Crystal record: CaMgGeSe3 (P-6)

CaMgGeSe3 was modelled from CaHgGeSe3 (P-6; itself a randomly generated crystal) by replacing Hg by Mg.

PBE: plane-wave DFT (our DFT code), gave the structure
PET-OMat-S: machine-learned potential, relaxed for itself
r2SCAN: meta-GGA DFT (our DFT code), relaxed for itself

Computing times, on virtual CPUs of a shared Intel Xeon (Granite Rapids) server
Method | k-points | One run
PBE (our DFT code) | 6×6×8 | 24 s on 1 CPU
r2SCAN (our DFT code) | 6×6×8 | 46 s on 1 CPU
HSEsol (VASP) | 3×3×4 | not given
PET-OMat-S | n/a | under 1 s on 1 CPU
One run is the wall time to compute the 6-atom cell from scratch, at fixed geometry with those k-points, plus any analysis of its bands, orbitals and charges, which differs between methods.

A machine-learned potential finds that this structure, once disturbed, distorts and gains at least 133 meV per atom.

The crystal is hexagonal (P-6). Its primitive cell in extended XYZ format, in Å:
6
Lattice="3.4783 -6.0246 0 -6.9566 0 0 0 0 -3.7115" pbc="T T T"
Ca 0 0 -1.856
Ge 0 -4.016 0
Se -4.674 -0.319 0
Se -4.343 -3.888 0
Se -1.418 -1.817 0
Mg -3.478 -2.008 -1.856

Ca has 6 Se at 2.96 Å; Mg has 6 Se at 2.78 Å; Ge has 3 Se at 2.62 Å.

Formation energy (eV/atom): PBE gives −0.892, PET-OMat-S gives −0.890
Volume per atom (Å³): PBE gives 25.93, PET-OMat-S gives 26.28, r2SCAN gives 25.39
Bulk modulus (GPa): PET-OMat-S gives 41
Highest TO phonon at Γ (cm⁻¹): PBE gives 205, PET-OMat-S gives 204, r2SCAN gives 214

It has no band gap in PBE.

At 0 K, PBE finds it unstable, with imaginary vibration at the zone centre (down to 140i cm⁻¹).